Relaxed structures from a DFT study of these cases:
- an O vacancy near the interface of amorphous HfO2 on amorphous In2O3
- an O vacancy with added 2 H near the interface of amorphous HfO2 on amorphous In2O3

They can include metastable forms and reference structures, such as a clean host or a free molecule. Learned potentials proposed many of the starting structures, and made any amorphous part.

A periodic cell (H2Hf40In52O157, charge +2), relaxed in r2SCAN:
251
Lattice="11 0 0 0 11 0 0 0 26.2338" pbc="T T T"
O 10.894 9.498 0.023
Hf 7.725 8.156 0.227
Hf 5.58 5.496 0.327
O 9.532 7.157 0.274
O 5.858 9.478 0.257
O 10.995 4.577 0.414
O 3.892 6.468 0.527
In 9.844 0.243 0.64
O 1.077 0.834 0.578
In 1.808 5.7 0.598
O 7.741 0.885 0.747
O 2.726 3.69 1
O 2.808 9.672 1.141
In 5.739 0.351 1.392
In 0.769 2.914 1.419
In 4.345 8.299 1.428
O 3.787 1.277 1.594
O 6.506 7.204 1.658
O 8.675 9.349 1.677
O 9.916 1.996 1.898
In 10.722 8.331 1.911
In 7.934 2.858 2.04
O 5.578 4.617 2.102
O 1.504 7.246 2.098
In 2.135 0.155 2.467
O 6.102 2.023 2.65
In 4.193 3.072 2.697
O 0.995 4.747 2.908
O 8.214 4.676 3.15
O 0.2 10.19 3.072
O 5.622 10.145 3.212
O 1.371 1.951 3.302
In 7.494 9.163 3.338
O 4.273 7.461 3.402
In 6.423 5.967 3.472
In 10.143 5.349 3.626
In 2.359 6.426 3.795
O 10.009 7.465 3.758
In 10.298 1.424 3.924
O 8.258 1.943 4.077
O 3.496 4.503 4.175
O 7.14 7.579 4.534
O 2.677 10.533 4.501
In 6.334 0.925 4.559
O 4.328 1.98 4.642
In 1.578 3.592 4.665
O 10.425 3.425 4.81
In 4.231 9.025 4.84
In 0.781 9.559 5.029
O 7.883 10.398 4.955
O 2.226 8.026 5.291
In 8.233 3.616 5.386
O 6.362 5.021 5.421
O 1.276 5.57 5.573
O 10.731 0.452 5.701
O 9.194 5.489 5.688
In 8.928 7.517 5.677
In 4.778 3.689 5.814
In 3.197 0.845 6.121
O 5.1 10.672 6.147
O 6.679 2.399 6.187
O 1.834 2.541 6.459
O 10.356 8.874 6.488
O 4.602 7.888 6.614
In 9.006 10.565 6.653
In 10.741 4.859 6.962
In 2.594 6.701 6.999
In 5.969 6.317 7.148
O 4.139 5.16 7.252
O 7.537 7.851 7.251
In 0.325 1.557 7.544
O 4.212 2.298 7.465
O 9.647 3.046 7.472
O 1.888 10.849 7.6
In 6.018 1.343 7.839
In 5.73 9.315 7.835
O 1.508 4.962 8.146
O 7.424 10.759 8.051
O 10.124 6.448 8.231
O 10.152 0.044 8.416
In 2.929 3.562 8.492
O 7.251 5.156 8.621
In 0.373 9.2 8.563
O 1.746 7.646 8.656
In 8.339 7.079 9.048
O 4.737 10.92 8.991
O 5.72 7.638 9.112
In 8.641 3.439 9.321
O 1.497 2.118 9.385
In 2.675 0.276 9.558
O 6.611 2.388 9.575
In 0.646 6.017 9.706
O 9.564 8.792 9.719
In 8.676 10.772 9.984
O 10.313 4.395 10.067
O 3.983 4.179 10.158
In 5.967 4.501 10.164
O 1.339 9.928 10.43
O 9.315 1.779 10.646
In 5.639 0.791 10.825
O 6.786 10.02 10.76
In 0.315 2.875 11.061
O 7.891 7.19 11.141
In 5.902 8.068 11.091
O 3.643 0.955 11.297
O 7.692 4.205 11.339
O 1.592 4.719 11.494
O 0.399 7.125 11.45
O 5.564 5.99 11.725
In 9.605 8.22 11.831
In 3.565 5.206 11.994
In 1.807 8.64 11.965
O 9.036 10.267 12.112
In 8.279 2.551 12.44
O 6.709 1.179 12.53
O 3.356 7.425 12.491
O 0.973 1.594 12.717
In 7.619 5.745 12.76
O 10.195 3.641 12.88
In 3.084 2.01 12.965
O 4.525 3.443 13.002
In 0.166 5.49 12.957
O 5.709 8.828 13.043
H 2.662 9.97 13.126
O 0.084 8.975 13.332
In 7.213 10.296 13.314
In 10.553 10.997 13.309
O 9.406 6.718 13.392
O 9.275 1.539 14.04
O 7.245 3.605 14.229
O 1.542 3.973 14.202
O 3.927 5.551 14.157
Hf 4.682 7.437 14.188
O 6.43 6.293 14.41
O 3.771 0.991 14.634
Hf 0.135 2.648 14.609
Hf 5.274 4.073 14.82
O 0.681 6.393 14.817
O 8.603 9.19 14.763
In 2.327 10.437 14.845
O 0.563 0.567 15.129
O 6.958 0.371 15.205
Hf 10.398 8.006 15.171
Hf 2.35 5.426 15.525
Hf 7.99 2.231 15.637
O 9.705 3.634 15.678
O 5.755 8.348 15.715
O 1.196 8.886 15.669
O 3.545 3.703 15.941
O 3.309 7.247 15.898
O 9.101 6.487 16.184
H 5.122 8.9 16.233
Hf 4.951 0.665 16.291
O 5.929 2.581 16.284
O 3.784 9.886 16.327
Hf 7.103 6.87 16.422
O 9.233 0.862 16.623
O 0.932 2.492 16.609
O 5.74 5.295 16.582
Hf 8.168 10.126 16.563
O 9.985 9.135 16.944
Hf 9.378 4.764 17.295
Hf 2.373 8.54 17.272
O 1.869 5.084 17.42
Hf 0.155 0.84 17.453
O 8.054 3.245 17.505
O 6.307 10.787 17.526
O 7.472 8.434 17.565
O 3.676 1.214 17.712
Hf 2.6 3.095 17.714
Hf 6.265 4.031 18.014
O 1.416 10.332 17.961
O 0.796 7.448 18.076
O 7.607 5.687 18.201
O 4.428 3.522 18.557
O 10.65 4.499 18.75
O 8.582 10.264 18.826
O 10.083 1.596 19.048
O 1.501 1.661 18.975
Hf 10.227 8.643 18.96
O 3.204 9.005 19.142
Hf 6.61 9.663 19.146
Hf 2.942 0.112 19.404
Hf 1.282 5.838 19.362
O 5.844 7.852 19.411
O 3.218 6.249 19.623
O 2.149 3.886 19.665
O 9.035 7.327 19.819
O 4.976 10.668 19.944
O 6.182 4.495 20.087
Hf 0.243 2.966 20.15
Hf 7.162 6.437 20.243
Hf 8.971 0.589 20.439
O 10.591 10.013 20.363
Hf 4.131 3.686 20.541
Hf 4.052 7.697 20.537
O 7.233 1.803 20.586
O 0.482 7.53 20.565
O 3.717 1.707 20.758
O 7.236 10.25 21.053
O 0.317 4.965 21.161
O 8.491 5.159 21.246
O 2.014 10.739 21.236
O 9.599 2.509 21.35
Hf 5.653 0.785 21.539
O 5.507 6.674 21.533
Hf 7.498 3.504 21.819
Hf 9.92 6.571 21.847
Hf 0.908 9.13 21.813
O 1.119 2.495 21.985
O 3.23 4.726 21.99
O 7.844 7.588 21.995
O 5.41 2.866 22.143
O 2.795 8.069 22.067
O 9.316 0.161 22.397
O 10.039 8.554 22.66
O 4.287 10.957 22.746
Hf 2.504 1.09 22.837
Hf 8.068 9.581 22.903
Hf 1.345 4.474 23.012
O 6.504 4.801 23.178
O 0.683 6.501 23.165
Hf 10.253 1.806 23.298
Hf 6.523 6.815 23.402
O 6.81 0.329 23.52
O 8.229 2.793 23.517
Hf 4.479 4.407 23.618
O 6.18 8.846 23.624
O 0.83 0.596 23.787
O 3.032 2.833 23.821
O 9.245 6.291 23.888
O 1.189 9.044 23.87
O 10.78 3.684 23.993
O 4.602 6.437 23.998
Hf 2.657 7.313 24.046
O 2.518 5.237 24.501
Hf 5.053 10.313 24.544
Hf 10.49 7.887 24.709
O 8.595 9.022 24.813
O 3.151 0.44 24.877
O 3.556 8.92 24.939
O 9.389 1.144 25.034
Hf 7.456 1.784 25.107
In 9.418 4.757 25.33
O 6.923 6.558 25.434
O 5.009 3.888 25.51
O 5.506 1.137 25.585
O 1.285 7.346 25.615
Hf 1.814 10.101 25.6
In 3.568 2.255 25.883
O 7.857 3.609 26.198

A periodic cell (H2Hf40In52O157, charge +2), relaxed in r2SCAN:
251
Lattice="11 0 0 0 11 0 0 0 26.2338" pbc="T T T"
O 10.888 9.487 0.008
Hf 7.725 8.131 0.233
Hf 5.554 5.487 0.323
O 9.532 7.166 0.3
O 5.834 9.465 0.265
O 10.981 4.569 0.401
O 3.868 6.453 0.536
In 9.839 0.227 0.648
O 1.067 0.836 0.56
In 1.787 5.697 0.618
O 7.732 0.864 0.75
O 2.718 3.681 0.992
O 2.789 9.685 1.113
In 5.727 0.342 1.393
In 0.759 2.904 1.392
In 4.304 8.294 1.413
O 3.783 1.276 1.591
O 6.486 7.191 1.646
O 8.656 9.352 1.682
O 9.901 1.995 1.887
In 10.715 8.34 1.905
In 7.922 2.86 2.037
O 5.574 4.612 2.099
O 1.509 7.279 2.093
In 2.121 0.163 2.445
O 6.093 2.024 2.642
In 4.182 3.078 2.691
O 0.991 4.784 2.882
O 8.218 4.69 3.119
O 0.186 10.212 3.059
O 5.616 10.179 3.248
O 1.367 1.972 3.283
In 7.481 9.19 3.35
O 4.256 7.505 3.405
In 6.446 5.964 3.454
In 10.133 5.375 3.607
In 2.355 6.462 3.795
O 10.016 7.494 3.765
In 10.294 1.452 3.912
O 8.248 1.965 4.085
O 3.49 4.525 4.165
O 7.139 7.585 4.517
O 2.669 10.573 4.501
In 6.325 0.959 4.569
In 1.563 3.63 4.638
O 4.337 2.007 4.652
O 10.416 3.451 4.781
In 4.222 9.066 4.846
In 0.767 9.598 5.018
O 7.845 10.415 4.991
O 2.219 8.071 5.291
In 8.245 3.627 5.411
O 6.368 5.028 5.414
O 1.262 5.614 5.555
O 10.707 0.487 5.692
O 9.187 5.521 5.664
In 8.925 7.55 5.679
In 4.764 3.723 5.815
In 3.183 0.892 6.125
O 6.687 2.405 6.217
O 5.085 10.712 6.201
O 1.835 2.593 6.425
O 10.347 8.922 6.489
O 4.586 7.928 6.645
In 8.974 10.597 6.668
In 10.73 4.954 6.959
In 2.587 6.761 6.994
In 5.985 6.353 7.122
O 4.137 5.216 7.232
O 7.523 7.92 7.21
In 0.318 1.637 7.506
O 4.193 2.356 7.49
O 9.645 3.134 7.456
O 1.878 10.93 7.611
In 5.993 1.388 7.877
In 5.694 9.35 7.865
O 1.51 5.055 8.132
O 7.403 10.784 8.166
O 10.017 6.486 8.265
O 10.126 0.139 8.381
In 2.954 3.673 8.522
In 0.354 9.311 8.535
O 7.235 5.202 8.611
O 1.696 7.739 8.621
In 8.214 7.197 9.099
O 4.717 10.973 9.059
O 5.877 7.704 9.158
O 1.488 2.228 9.342
In 8.676 3.562 9.313
In 2.653 0.409 9.579
O 6.599 2.428 9.605
In 0.614 6.122 9.665
O 9.52 8.884 9.704
In 8.683 10.871 9.968
O 10.378 4.459 10.082
O 3.987 4.341 10.172
In 5.987 4.522 10.185
O 1.254 10.088 10.396
O 9.335 1.853 10.612
In 5.556 0.897 10.88
In 0.367 2.942 11.054
O 6.509 10.011 11.138
O 7.84 7.32 11.233
In 5.655 8.032 11.205
O 3.574 1.23 11.311
O 7.789 4.303 11.283
O 0.413 7.199 11.419
O 1.667 4.778 11.573
O 3.576 7.622 11.744
O 5.684 5.947 11.777
In 9.602 8.269 11.819
In 1.852 8.708 11.801
In 3.624 5.462 12.021
O 9.018 10.335 12.043
In 8.324 2.655 12.398
O 6.702 1.361 12.517
O 0.96 1.637 12.685
In 7.643 5.791 12.801
O 10.239 3.689 12.885
In 0.184 5.537 12.911
In 3.033 2.297 13.032
H 2.673 9.936 13.016
O 4.482 3.728 13.111
In 10.572 0.058 13.185
In 7.221 10.442 13.207
O 0.1 9.037 13.285
O 9.462 6.768 13.408
O 5.907 8.677 13.461
H 6.581 8.037 13.779
O 9.261 1.563 13.97
O 7.279 3.735 14.186
O 1.634 3.894 14.234
O 3.943 6.017 14.277
O 3.657 1.089 14.6
Hf 0.144 2.634 14.598
O 6.589 6.331 14.582
O 0.782 6.436 14.709
In 2.276 10.464 14.735
Hf 5.358 4.357 14.826
O 8.629 9.151 14.765
O 6.952 0.37 15.126
O 0.508 0.533 15.06
Hf 4.637 7.874 15.103
Hf 10.456 8.042 15.116
Hf 2.364 5.437 15.546
Hf 7.977 2.27 15.561
O 9.726 3.625 15.645
O 1.312 8.81 15.616
O 3.989 9.718 15.705
O 3.618 3.852 15.96
Hf 4.975 0.67 16.135
O 5.934 2.605 16.175
O 9.335 6.489 16.274
O 6.058 8.287 16.284
O 9.174 0.889 16.549
O 3.299 7.131 16.464
Hf 8.157 10.136 16.512
O 0.93 2.401 16.586
Hf 7.301 6.799 16.552
O 5.795 5.335 16.706
O 10.153 9.45 16.891
Hf 9.472 4.692 17.314
Hf 0.112 0.732 17.392
O 8.067 3.214 17.449
O 1.686 4.995 17.379
Hf 2.143 8.472 17.441
O 6.265 10.703 17.43
O 3.703 1.109 17.585
Hf 2.597 3.075 17.67
O 7.981 8.365 17.767
O 1.581 10.4 17.822
Hf 6.289 3.968 18.025
O 0.599 7.432 18.123
O 7.732 5.589 18.265
O 4.449 3.385 18.545
O 10.629 4.394 18.835
Hf 9.907 8.61 18.824
O 8.491 10.403 18.784
O 1.542 1.632 18.938
O 10.127 1.513 19.034
O 3.204 9.011 19.139
Hf 6.584 9.658 19.099
Hf 2.969 0.113 19.373
Hf 1.226 5.773 19.419
O 5.898 7.809 19.364
O 2.173 3.854 19.637
O 3.148 6.27 19.556
O 9.074 7.19 19.933
O 4.993 10.669 19.91
O 6.162 4.452 20.078
Hf 0.28 2.869 20.151
O 10.51 9.874 20.246
Hf 7.17 6.385 20.27
Hf 8.964 0.571 20.434
Hf 4.139 3.617 20.532
Hf 4.055 7.654 20.503
O 7.229 1.769 20.588
O 0.539 7.383 20.651
O 3.707 1.655 20.771
O 7.227 10.194 21.032
O 0.332 4.864 21.192
O 1.96 10.702 21.188
O 9.617 2.435 21.344
O 8.476 5.088 21.291
O 5.491 6.644 21.517
Hf 5.666 0.73 21.552
Hf 0.874 9.059 21.741
Hf 7.484 3.452 21.843
Hf 9.932 6.492 21.861
O 1.129 2.417 21.992
O 3.236 4.678 21.967
O 7.821 7.538 22.019
O 2.813 8.031 22.038
O 5.407 2.809 22.149
O 9.345 0.08 22.377
O 10.033 8.485 22.642
O 4.276 10.884 22.722
Hf 2.504 1.022 22.821
Hf 8.067 9.52 22.885
Hf 1.358 4.4 23.031
O 6.484 4.762 23.18
O 0.678 6.415 23.206
Hf 10.259 1.73 23.297
Hf 6.503 6.78 23.415
O 6.801 0.297 23.488
O 8.246 2.755 23.524
Hf 4.465 4.369 23.618
O 6.174 8.811 23.631
O 0.843 0.539 23.817
O 3.017 2.789 23.807
O 1.177 8.992 23.822
O 9.24 6.244 23.914
O 10.794 3.599 24.004
O 4.589 6.404 23.997
Hf 2.639 7.275 24.02
O 2.533 5.194 24.497
Hf 5.041 10.273 24.543
Hf 10.484 7.842 24.704
O 8.587 8.977 24.798
O 3.161 0.41 24.863
O 3.537 8.888 24.921
O 9.374 1.073 25.021
Hf 7.45 1.74 25.108
In 9.415 4.678 25.298
O 6.912 6.533 25.438
O 4.999 3.862 25.514
O 5.503 1.105 25.572
O 1.286 7.332 25.612
Hf 1.792 10.078 25.551
In 3.554 2.23 25.876
O 7.856 3.559 26.183

A periodic cell (H2Hf40In52O157), relaxed in r2SCAN:
251
Lattice="11 0 0 0 11 0 0 0 26.2338" pbc="T T T"
O 10.893 9.489 0.006
O 9.526 7.136 0.245
Hf 7.715 8.155 0.228
O 5.876 9.483 0.205
Hf 5.528 5.543 0.317
O 0.009 4.575 0.394
O 3.853 6.527 0.516
In 9.851 0.241 0.642
O 1.078 0.835 0.555
O 7.752 0.858 0.724
In 1.79 5.723 0.675
O 2.729 3.7 0.982
O 2.819 9.687 1.118
In 5.748 0.355 1.373
In 0.773 2.916 1.408
In 4.368 8.334 1.491
O 3.792 1.284 1.574
O 6.457 7.223 1.629
O 8.672 9.323 1.668
O 9.909 2.003 1.879
In 10.716 8.349 1.928
In 7.939 2.902 2.04
O 5.56 4.633 2.071
O 1.51 7.298 2.121
In 2.14 0.161 2.462
O 6.114 2.03 2.615
In 4.198 3.078 2.692
O 1.016 4.781 2.881
O 8.248 4.789 2.947
O 0.183 10.222 3.047
O 5.585 10.102 3.132
O 1.372 1.966 3.275
In 7.478 9.184 3.343
O 4.263 7.453 3.427
In 6.466 5.946 3.452
In 10.136 5.347 3.606
In 2.353 6.448 3.826
O 10.036 7.474 3.764
In 10.282 1.439 3.911
O 8.249 2.04 4.079
O 3.504 4.499 4.172
O 7.148 7.576 4.511
O 2.666 10.542 4.479
In 6.334 0.961 4.555
O 4.348 1.974 4.626
In 1.586 3.6 4.654
O 10.441 3.439 4.769
In 4.211 9.021 4.859
O 7.881 10.467 4.911
In 0.768 9.581 5.025
O 2.215 8.049 5.317
O 6.402 4.985 5.397
In 8.285 3.573 5.541
O 1.297 5.576 5.578
O 10.706 0.47 5.689
O 9.203 5.489 5.66
In 8.941 7.522 5.666
In 4.786 3.684 5.815
In 3.199 0.84 6.118
O 5.089 10.647 6.127
O 6.677 2.375 6.223
O 1.838 2.542 6.442
O 10.349 8.892 6.492
O 4.594 7.864 6.633
In 8.983 10.565 6.654
In 10.76 4.906 6.961
In 2.617 6.717 7.028
In 5.993 6.303 7.113
O 7.534 7.865 7.218
O 4.159 5.147 7.26
O 9.623 3.09 7.438
In 0.326 1.566 7.531
O 4.207 2.283 7.467
O 1.877 10.849 7.599
In 5.718 9.31 7.83
In 6.013 1.342 7.882
O 7.414 10.746 8.077
O 1.518 4.978 8.159
O 10.111 6.469 8.236
O 10.14 0.073 8.415
In 2.94 3.568 8.495
O 7.267 5.165 8.619
In 0.373 9.223 8.554
O 1.753 7.662 8.69
In 8.31 7.119 9.045
O 4.735 10.908 9.021
O 5.792 7.643 9.128
In 8.641 3.463 9.322
O 1.496 2.131 9.384
In 2.673 0.285 9.562
O 6.6 2.413 9.608
In 0.636 6.039 9.706
O 9.556 8.811 9.723
In 8.669 10.795 9.986
O 10.315 4.41 10.08
O 3.984 4.196 10.175
In 5.969 4.537 10.16
O 1.311 9.962 10.455
O 9.318 1.805 10.665
In 5.627 0.834 10.854
O 6.781 10.057 10.852
In 0.32 2.881 11.057
In 5.893 8.103 11.105
O 7.884 7.224 11.167
O 3.627 0.964 11.324
O 7.683 4.238 11.369
O 1.592 4.717 11.524
O 0.396 7.13 11.466
O 5.55 6.025 11.748
In 9.611 8.24 11.826
In 1.809 8.648 11.947
In 3.565 5.218 12.001
O 9.044 10.284 12.123
In 8.281 2.574 12.448
O 6.699 1.22 12.571
O 3.318 7.422 12.552
O 0.968 1.605 12.741
In 7.617 5.787 12.764
O 10.197 3.653 12.906
In 3.08 2.038 12.979
O 4.544 3.449 13.023
In 0.163 5.501 12.957
O 5.69 8.833 13.082
H 2.681 9.969 13.142
In 10.569 0.015 13.289
O 0.09 8.986 13.348
In 7.204 10.31 13.284
O 9.415 6.742 13.413
O 9.275 1.545 14.053
O 1.557 3.96 14.221
O 3.932 5.546 14.179
Hf 4.676 7.437 14.204
O 7.253 3.611 14.27
O 6.429 6.286 14.433
Hf 0.136 2.649 14.612
O 3.762 1.003 14.653
Hf 5.285 4.075 14.827
O 0.676 6.38 14.839
O 8.585 9.171 14.774
In 2.323 10.434 14.837
O 0.56 0.561 15.146
O 6.955 0.367 15.214
Hf 10.396 8.005 15.161
Hf 2.351 5.417 15.531
Hf 7.992 2.222 15.641
O 9.713 3.627 15.699
O 5.745 8.331 15.749
O 1.198 8.881 15.677
O 3.305 7.238 15.92
O 3.553 3.699 15.958
O 9.1 6.48 16.194
Hf 4.952 0.662 16.286
O 5.929 2.573 16.303
H 5.117 8.895 16.259
O 3.78 9.882 16.329
Hf 7.103 6.863 16.432
O 9.232 0.849 16.631
O 0.937 2.488 16.619
O 5.737 5.293 16.605
Hf 8.165 10.115 16.556
O 9.989 9.134 16.944
Hf 9.379 4.76 17.301
Hf 2.373 8.534 17.272
Hf 0.159 0.828 17.443
O 1.873 5.076 17.429
O 8.058 3.237 17.517
O 6.3 10.769 17.528
O 7.485 8.425 17.575
O 3.68 1.202 17.719
Hf 2.606 3.086 17.716
Hf 6.268 4.02 18.02
O 1.413 10.323 17.973
O 0.798 7.44 18.08
O 7.61 5.679 18.211
O 4.435 3.505 18.566
O 10.655 4.493 18.753
O 8.584 10.259 18.825
O 1.506 1.65 18.98
O 10.09 1.589 19.041
Hf 10.23 8.639 18.956
O 3.207 8.998 19.147
Hf 6.614 9.653 19.143
Hf 2.946 0.102 19.405
Hf 1.287 5.832 19.364
O 5.844 7.842 19.409
O 3.221 6.251 19.621
O 2.156 3.878 19.665
O 9.042 7.32 19.813
O 4.981 10.655 19.949
Hf 0.251 2.957 20.144
O 6.183 4.489 20.092
Hf 7.164 6.431 20.245
Hf 8.977 0.583 20.431
O 10.593 10.006 20.362
Hf 4.138 3.666 20.546
Hf 4.056 7.692 20.545
O 7.236 1.794 20.571
O 0.488 7.525 20.567
O 3.713 1.693 20.764
O 7.244 10.242 21.045
O 0.325 4.961 21.156
O 8.498 5.15 21.235
O 2.016 10.726 21.234
O 9.604 2.504 21.337
Hf 5.666 0.768 21.548
O 5.512 6.673 21.537
Hf 7.503 3.493 21.806
Hf 9.922 6.565 21.844
Hf 0.912 9.121 21.819
O 1.123 2.491 21.979
O 3.239 4.722 21.976
O 7.85 7.583 21.981
O 5.418 2.848 22.138
O 2.795 8.05 22.074
O 9.319 0.156 22.387
O 10.041 8.55 22.655
O 4.286 10.943 22.734
Hf 2.514 1.085 22.832
Hf 8.07 9.577 22.897
Hf 1.346 4.47 23.011
O 6.509 4.795 23.155
O 0.67 6.491 23.168
Hf 10.255 1.804 23.292
Hf 6.551 6.803 23.409
O 6.808 0.313 23.494
O 8.227 2.76 23.489
Hf 4.482 4.41 23.614
O 6.179 8.834 23.597
O 0.835 0.586 23.77
O 3.038 2.831 23.808
O 9.22 6.29 23.866
O 1.189 9.031 23.873
O 10.77 3.688 23.979
O 4.627 6.434 24.019
Hf 2.661 7.305 24.067
O 2.539 5.232 24.469
Hf 5.059 10.302 24.541
Hf 10.489 7.883 24.711
O 8.585 9.009 24.801
O 3.157 0.445 24.863
O 3.554 8.928 24.915
O 9.403 1.129 25.019
Hf 7.47 1.781 25.11
In 9.416 4.79 25.349
O 6.935 6.537 25.433
O 5.011 3.904 25.501
O 5.514 1.144 25.56
O 1.276 7.317 25.613
Hf 1.817 10.112 25.597
In 3.578 2.263 25.877
O 7.886 3.576 26.159

A periodic cell (H2Hf40In52O157), relaxed in r2SCAN:
251
Lattice="11 0 0 0 11 0 0 0 26.2338" pbc="T T T"
Hf 7.718 8.128 0.236
O 5.848 9.472 0.217
Hf 5.486 5.535 0.288
O 9.532 7.16 0.289
O 10.978 4.562 0.373
O 1.067 0.84 0.528
O 3.808 6.507 0.523
In 9.842 0.215 0.659
O 7.739 0.824 0.723
In 1.749 5.715 0.719
O 2.709 3.689 0.969
O 2.8 9.71 1.089
In 5.731 0.352 1.37
In 0.75 2.896 1.356
In 4.315 8.326 1.454
O 3.784 1.29 1.568
O 6.415 7.229 1.613
O 8.653 9.335 1.671
O 9.882 2.005 1.862
In 10.705 8.364 1.918
In 7.92 2.925 2.022
O 5.553 4.645 2.052
O 1.517 7.349 2.117
In 2.121 0.18 2.435
O 6.102 2.047 2.589
In 4.186 3.101 2.667
O 0.996 4.836 2.838
O 8.237 4.824 2.911
O 0.164 10.256 3.018
O 1.35 2 3.244
O 5.59 10.18 3.188
In 6.461 5.978 3.424
O 4.25 7.523 3.428
In 7.469 9.234 3.352
In 10.114 5.398 3.575
In 2.351 6.512 3.822
O 10.046 7.524 3.777
In 10.265 1.498 3.9
O 8.23 2.097 4.074
O 3.492 4.549 4.137
In 6.319 1.014 4.547
O 7.15 7.604 4.49
O 2.648 10.605 4.474
O 4.344 2.031 4.619
In 1.573 3.656 4.599
O 10.431 3.498 4.752
In 4.205 9.097 4.858
O 7.856 10.518 4.928
In 0.741 9.636 4.999
O 2.203 8.12 5.31
O 6.384 5.033 5.382
In 8.262 3.63 5.533
O 1.289 5.637 5.542
O 9.177 5.542 5.621
O 10.679 0.525 5.671
In 8.927 7.574 5.679
In 4.758 3.749 5.8
In 3.185 0.913 6.115
O 6.673 2.415 6.227
O 5.07 10.72 6.17
O 1.835 2.615 6.386
O 10.332 8.963 6.487
O 4.572 7.943 6.656
In 8.942 10.622 6.661
In 10.749 4.993 6.909
In 2.602 6.803 7.008
In 5.989 6.373 7.093
O 4.138 5.236 7.224
O 7.502 7.965 7.19
O 9.632 3.193 7.44
In 0.318 1.673 7.477
O 4.186 2.381 7.476
O 1.863 10.955 7.605
In 5.992 1.422 7.899
In 5.669 9.379 7.876
O 1.5 5.09 8.13
O 9.973 6.5 8.223
O 7.394 10.804 8.186
O 10.125 0.187 8.366
In 2.958 3.711 8.517
In 0.362 9.371 8.508
O 7.245 5.243 8.607
O 1.693 7.781 8.64
O 4.694 0.013 9.056
In 8.182 7.257 9.092
O 5.879 7.734 9.178
O 1.478 2.268 9.324
In 8.699 3.633 9.327
In 2.636 0.447 9.578
O 6.594 2.481 9.62
In 0.559 6.188 9.613
O 9.529 8.912 9.709
In 8.713 10.93 9.954
O 3.987 4.398 10.167
O 10.385 4.527 10.161
In 5.992 4.563 10.173
O 1.222 10.133 10.417
O 9.364 1.902 10.631
In 5.522 0.972 10.874
In 0.388 2.95 11.056
In 5.617 8.053 11.223
O 6.345 10.043 11.219
O 3.538 1.284 11.321
O 7.79 4.351 11.309
O 7.815 7.372 11.252
O 0.416 7.192 11.421
O 1.699 4.707 11.661
O 5.674 5.97 11.796
O 3.565 7.624 11.827
In 9.596 8.284 11.81
In 1.848 8.714 11.764
In 3.628 5.451 12.037
O 8.952 10.341 12.064
In 8.335 2.694 12.407
O 6.679 1.445 12.514
O 0.945 1.624 12.7
In 7.618 5.843 12.805
O 10.249 3.678 12.926
In 0.164 5.53 12.87
H 2.634 9.942 13.016
In 10.566 0.061 13.143
In 3.017 2.315 13.061
O 4.509 3.711 13.131
In 7.132 10.516 13.169
O 0.053 9.031 13.3
O 9.463 6.765 13.412
O 5.934 8.71 13.566
H 6.681 8.16 13.879
O 9.249 1.551 13.975
O 7.294 3.741 14.233
O 1.666 3.819 14.278
O 3.95 5.973 14.304
O 3.663 1.061 14.606
Hf 0.145 2.598 14.609
O 6.573 6.34 14.613
O 0.783 6.379 14.695
In 2.269 10.428 14.731
Hf 5.368 4.327 14.842
O 8.581 8.969 14.913
O 6.971 0.341 15.128
O 0.499 0.496 15.059
Hf 4.66 7.816 15.119
Hf 10.454 7.98 15.11
Hf 2.359 5.394 15.546
Hf 7.983 2.252 15.564
O 1.294 8.772 15.622
O 9.738 3.593 15.671
O 3.978 9.676 15.714
O 3.634 3.821 15.988
Hf 4.974 0.631 16.13
O 5.941 2.564 16.187
O 9.377 6.452 16.308
O 9.189 0.881 16.549
O 3.276 7.086 16.462
O 5.953 8.17 16.452
Hf 8.185 10.123 16.536
O 0.943 2.353 16.6
Hf 7.32 6.784 16.557
O 5.819 5.297 16.718
O 10.194 9.502 16.956
Hf 9.481 4.659 17.329
Hf 0.12 0.674 17.389
O 1.681 4.958 17.384
Hf 2.162 8.446 17.432
O 6.272 10.656 17.416
O 8.074 3.18 17.468
O 3.723 1.082 17.591
Hf 2.605 3.034 17.669
O 8.005 8.343 17.781
O 1.638 10.381 17.805
Hf 6.298 3.934 18.031
O 0.616 7.412 18.133
O 7.741 5.566 18.271
O 4.461 3.348 18.554
O 10.638 4.361 18.849
Hf 9.928 8.583 18.835
O 8.478 10.389 18.795
O 10.141 1.474 19.032
O 1.557 1.588 18.954
Hf 6.583 9.624 19.092
O 3.213 8.965 19.16
Hf 2.982 0.075 19.373
Hf 1.24 5.742 19.417
O 5.908 7.78 19.407
O 2.182 3.819 19.633
O 3.166 6.224 19.567
O 9.094 7.15 19.936
O 5.006 10.655 19.895
Hf 0.296 2.832 20.145
O 6.174 4.426 20.083
O 10.523 9.848 20.249
Hf 7.182 6.355 20.276
Hf 8.968 0.549 20.43
Hf 4.149 3.584 20.534
Hf 4.064 7.606 20.529
O 7.237 1.745 20.577
O 0.558 7.358 20.656
O 3.708 1.625 20.781
O 7.226 10.167 21.028
O 0.35 4.842 21.188
O 1.974 10.662 21.189
O 9.628 2.41 21.332
O 8.489 5.059 21.297
O 5.5 6.596 21.544
Hf 5.678 0.699 21.551
Hf 7.493 3.423 21.837
Hf 0.891 9.025 21.755
Hf 9.943 6.467 21.861
O 1.138 2.39 21.987
O 3.249 4.655 21.953
O 7.831 7.519 22.005
O 5.42 2.779 22.145
O 2.824 7.981 22.064
O 9.35 0.055 22.369
O 10.041 8.464 22.639
O 4.284 10.848 22.704
Hf 2.524 0.999 22.811
Hf 8.068 9.497 22.877
Hf 1.366 4.378 23.026
O 6.504 4.728 23.18
O 0.66 6.383 23.218
Hf 10.269 1.703 23.291
Hf 6.553 6.744 23.43
O 6.806 0.26 23.469
O 8.258 2.702 23.499
Hf 4.477 4.355 23.612
O 6.175 8.774 23.613
O 0.857 0.505 23.797
O 3.025 2.772 23.791
O 1.184 8.955 23.832
O 9.205 6.23 23.897
O 10.792 3.578 23.988
O 4.637 6.376 24.059
Hf 2.651 7.246 24.062
O 2.562 5.173 24.456
Hf 5.052 10.247 24.54
Hf 10.484 7.824 24.713
O 3.174 0.402 24.841
O 8.577 8.952 24.786
O 3.538 8.882 24.912
O 9.397 1.04 25.008
Hf 7.467 1.71 25.106
In 9.409 4.673 25.287
O 5.509 1.104 25.54
O 4.992 3.864 25.508
O 6.941 6.499 25.45
Hf 1.795 10.084 25.542
O 1.272 7.281 25.616
In 3.558 2.229 25.865
O 7.88 3.51 26.137
O 10.892 9.478 26.219
